Relaxed structures: Fm-3m K2S(111) on Fm-3m BaS(100)

7 cells of K2S(111) on 8 of BaS(100), with [1-21] along [011]; the film is strained by +0.1% and −0.9% in the plane and +0.4% along its normal. The learned potential PET-MAD placed the film on the substrate, for up to three pairs of terminations. DFT then relaxed up to 6 Å on each side of the interface, with the rest of the substrate held and the rest of the film rigid, and the same atoms of each slab alone.

The interface (48 Ba, 70 K and 83 S atoms), relaxed in r2SCAN+rVV10:
201
Lattice="-9.034 0 0 -4.517 -18.068 0 0 0 51.2" pbc="T T F"
Ba -11.289 -15.809 6.745
Ba -6.772 -15.809 6.745
Ba -11.289 -11.292 6.745
Ba -6.772 -11.292 6.745
Ba -6.772 -6.775 6.745
Ba -2.255 -6.775 6.745
Ba -6.772 -2.258 6.745
Ba -2.255 -2.258 6.745
S -13.549 -18.066 6.751
S -9.032 -18.066 6.751
S -9.032 -13.549 6.751
S -4.515 -13.549 6.751
S -9.032 -9.032 6.751
S -4.515 -9.032 6.751
S -9.032 -4.515 6.751
S -4.515 -4.515 6.751
Ba -13.547 -18.064 9.885
Ba -9.03 -18.064 9.885
S -11.291 -15.804 9.877
S -6.774 -15.804 9.877
Ba -9.03 -13.547 9.885
Ba -4.513 -13.547 9.885
S -11.291 -11.287 9.877
S -6.774 -11.287 9.877
Ba -9.03 -9.03 9.885
Ba -4.513 -9.03 9.885
S -6.774 -6.77 9.877
S -2.257 -6.77 9.877
Ba -9.03 -4.513 9.885
Ba -4.513 -4.513 9.885
S -6.774 -2.253 9.877
S -2.257 -2.253 9.877
Ba -11.293 -15.81 13.094
Ba -6.776 -15.81 13.094
S -9.034 -13.551 13.094
S -4.517 -13.551 13.094
Ba -11.293 -11.293 13.094
Ba -6.775 -11.293 13.094
S -9.034 -9.034 13.094
S -4.517 -9.034 13.094
Ba -6.776 -6.776 13.094
Ba -2.259 -6.776 13.094
S -9.034 -4.517 13.094
S -4.517 -4.517 13.094
Ba -6.775 -2.259 13.094
Ba -2.259 -2.259 13.094
S -4.517 0 13.094
S 0 0 13.094
S -11.293 -15.81 16.288
S -6.776 -15.81 16.288
Ba -9.034 -13.551 16.288
Ba -4.517 -13.551 16.288
S -11.293 -11.293 16.288
S -6.775 -11.293 16.288
Ba -9.034 -9.034 16.288
Ba -4.517 -9.034 16.288
S -6.776 -6.776 16.288
S -2.259 -6.776 16.288
Ba -9.034 -4.517 16.288
Ba -4.517 -4.517 16.288
S -6.775 -2.259 16.288
S -2.259 -2.259 16.288
Ba -4.517 0 16.288
Ba 0 0 16.288
Ba -6.73 -11.296 19.441
S -9.037 -18.051 19.523
Ba -11.319 -15.816 19.513
Ba -6.746 -15.822 19.465
S -4.516 -13.556 19.509
S -9.032 -13.544 19.47
Ba -11.33 -11.295 19.503
S -9.034 -9.041 19.47
S -4.516 -9.028 19.509
Ba -6.746 -6.767 19.467
Ba -2.284 -6.774 19.512
S -9.036 -4.535 19.523
S -4.517 -4.503 19.53
Ba -6.777 -2.26 19.506
Ba -2.258 -2.265 19.502
S -9.034 -0.013 19.527
Ba -8.989 -13.501 22.506
S -6.768 -11.289 22.537
Ba -8.994 -9.087 22.507
S -6.774 -15.796 22.575
S -6.777 -6.786 22.58
S -2.267 -2.272 22.638
S -6.786 -2.241 22.643
Ba -9.017 -17.958 22.655
S -11.295 -15.76 22.688
S -11.293 -11.293 22.685
S -2.265 -6.824 22.683
Ba -9.023 -4.634 22.669
Ba -4.531 -13.567 22.776
Ba -4.533 -9.017 22.778
Ba -4.524 -4.438 22.761
Ba -9.043 -0.079 22.762
K -10.857 -13.968 25.459
K -10.857 -8.585 25.455
K -1.836 -3.349 25.534
K -6.35 -1.114 25.528
K -6.394 -16.316 25.56
K -6.42 -11.275 25.563
K -6.393 -6.238 25.564
S -4.789 -13.806 26.289
S -4.789 -8.75 26.292
S -4.787 -3.659 26.336
S -0.267 -0.821 26.332
S -9.309 -16.555 26.431
S -9.313 -5.988 26.412
S -9.312 -11.273 26.506
K -12.291 -16.404 27.396
K -3.255 -11.278 27.358
K -3.267 -6.143 27.397
K -7.797 -3.502 27.44
K -3.281 -0.984 27.446
K -7.839 -13.866 27.472
K -7.845 -8.681 27.47
K -4.796 -13.832 29.525
K -4.797 -8.704 29.522
K -4.801 -3.554 29.546
K -0.28 -0.915 29.539
K -9.329 -16.446 29.578
K -9.331 -11.268 29.605
K -9.323 -6.08 29.569
S -12.326 -16.425 30.599
S -7.809 -13.844 30.599
S -3.292 -11.263 30.599
S -7.809 -8.682 30.599
S -3.292 -6.101 30.599
S -7.809 -3.52 30.599
S -3.292 -0.938 30.599
K -6.302 -16.426 31.668
K -10.819 -13.845 31.668
K -6.302 -11.264 31.668
K -10.819 -8.682 31.668
K -6.302 -6.101 31.668
K -1.785 -3.52 31.668
K -6.302 -0.939 31.668
K -12.326 -16.426 33.801
K -7.809 -13.845 33.801
K -3.292 -11.264 33.801
K -7.809 -8.682 33.801
K -3.292 -6.101 33.801
K -7.809 -3.52 33.801
K -3.292 -0.939 33.801
S -6.303 -16.425 34.869
S -10.82 -13.844 34.869
S -6.303 -11.263 34.869
S -10.82 -8.682 34.869
S -6.303 -6.101 34.869
S -1.786 -3.52 34.869
S -6.303 -0.938 34.869
K -9.313 -16.426 35.938
K -4.796 -13.845 35.938
K -9.313 -11.264 35.938
K -4.796 -8.682 35.938
K -9.313 -6.101 35.938
K -4.796 -3.52 35.938
K -0.279 -0.939 35.938
K -6.304 -16.426 38.071
K -10.821 -13.845 38.071
K -6.304 -11.264 38.071
K -10.821 -8.682 38.071
K -6.304 -6.101 38.071
K -1.787 -3.52 38.071
K -6.304 -0.939 38.071
S -9.315 -16.425 39.139
S -4.798 -13.844 39.139
S -9.315 -11.263 39.139
S -4.798 -8.682 39.139
S -9.315 -6.101 39.139
S -4.798 -3.52 39.139
S -0.281 -0.938 39.139
K -12.324 -16.427 40.185
K -7.807 -13.846 40.185
K -3.29 -11.265 40.185
K -7.807 -8.683 40.185
K -3.29 -6.102 40.185
K -7.807 -3.521 40.185
K -3.29 -0.94 40.185
K -9.307 -16.417 42.303
K -4.79 -13.836 42.303
K -9.307 -11.255 42.303
K -4.79 -8.674 42.303
K -9.307 -6.092 42.303
K -4.79 -3.511 42.303
K -0.273 -0.93 42.303
S -12.32 -16.418 43.389
S -7.803 -13.837 43.389
S -3.286 -11.255 43.389
S -7.803 -8.674 43.389
S -3.286 -6.093 43.389
S -7.803 -3.512 43.389
S -3.286 -0.931 43.389
K -6.3 -16.42 44.455
K -10.817 -13.839 44.455
K -6.3 -11.258 44.455
K -10.817 -8.677 44.455
K -6.3 -6.096 44.455
K -1.783 -3.515 44.455
K -6.3 -0.933 44.455

The strained slab of Fm-3m K2S(111) alone (70 K and 35 S atoms), relaxed in r2SCAN+rVV10:
105
Lattice="-9.034 0 0 -4.517 -18.068 0 0 0 33.6" pbc="T T F"
K -6.307 -16.425 7.211
K -10.824 -13.844 7.211
K -6.307 -11.263 7.211
K -10.824 -8.681 7.211
K -6.307 -6.1 7.211
K -1.79 -3.519 7.211
K -6.307 -0.938 7.211
S -9.316 -16.428 8.281
S -4.799 -13.847 8.281
S -9.316 -11.265 8.281
S -4.799 -8.684 8.281
S -9.316 -6.103 8.281
S -4.8 -3.522 8.281
S -0.282 -0.941 8.281
K -12.325 -16.427 9.367
K -7.808 -13.846 9.367
K -3.291 -11.265 9.367
K -7.808 -8.684 9.367
K -3.291 -6.103 9.367
K -7.808 -3.521 9.367
K -3.291 -0.94 9.367
K -9.319 -16.426 11.484
K -4.802 -13.845 11.484
K -9.319 -11.264 11.484
K -4.802 -8.683 11.484
K -9.319 -6.101 11.484
K -4.802 -3.52 11.484
K -0.285 -0.939 11.484
S -12.326 -16.425 12.533
S -7.809 -13.844 12.533
S -3.292 -11.263 12.533
S -7.809 -8.682 12.533
S -3.292 -6.101 12.533
S -7.809 -3.52 12.533
S -3.292 -0.938 12.533
K -6.302 -16.426 13.602
K -10.819 -13.845 13.602
K -6.302 -11.264 13.602
K -10.819 -8.682 13.602
K -6.302 -6.101 13.602
K -1.785 -3.52 13.602
K -6.302 -0.939 13.602
K -12.326 -16.426 15.735
K -7.809 -13.845 15.735
K -3.292 -11.264 15.735
K -7.809 -8.682 15.735
K -3.292 -6.101 15.735
K -7.809 -3.52 15.735
K -3.292 -0.939 15.735
S -6.303 -16.425 16.803
S -10.82 -13.844 16.803
S -6.303 -11.263 16.803
S -10.82 -8.682 16.803
S -6.303 -6.101 16.803
S -1.786 -3.52 16.803
S -6.303 -0.938 16.803
K -9.313 -16.426 17.872
K -4.796 -13.845 17.872
K -9.313 -11.264 17.872
K -4.796 -8.682 17.872
K -9.313 -6.101 17.872
K -4.796 -3.52 17.872
K -0.279 -0.939 17.872
K -6.304 -16.426 20.005
K -10.821 -13.845 20.005
K -6.304 -11.264 20.005
K -10.821 -8.682 20.005
K -6.304 -6.101 20.005
K -1.787 -3.52 20.005
K -6.304 -0.939 20.005
S -9.315 -16.425 21.073
S -4.798 -13.844 21.073
S -9.315 -11.263 21.073
S -4.798 -8.682 21.073
S -9.315 -6.101 21.073
S -4.798 -3.52 21.073
S -0.281 -0.938 21.073
K -12.324 -16.427 22.119
K -7.807 -13.846 22.119
K -3.29 -11.265 22.119
K -7.807 -8.683 22.119
K -3.29 -6.102 22.119
K -7.807 -3.521 22.119
K -3.29 -0.94 22.119
K -9.307 -16.417 24.238
K -4.79 -13.836 24.238
K -9.307 -11.255 24.238
K -4.79 -8.674 24.238
K -9.307 -6.092 24.238
K -4.79 -3.511 24.238
K -0.273 -0.93 24.238
S -12.32 -16.418 25.323
S -7.803 -13.837 25.323
S -3.286 -11.255 25.323
S -7.803 -8.674 25.323
S -3.286 -6.093 25.323
S -7.803 -3.512 25.323
S -3.286 -0.931 25.323
K -6.3 -16.42 26.389
K -10.817 -13.839 26.389
K -6.3 -11.258 26.389
K -10.817 -8.677 26.389
K -6.3 -6.096 26.389
K -1.783 -3.515 26.389
K -6.3 -0.933 26.389
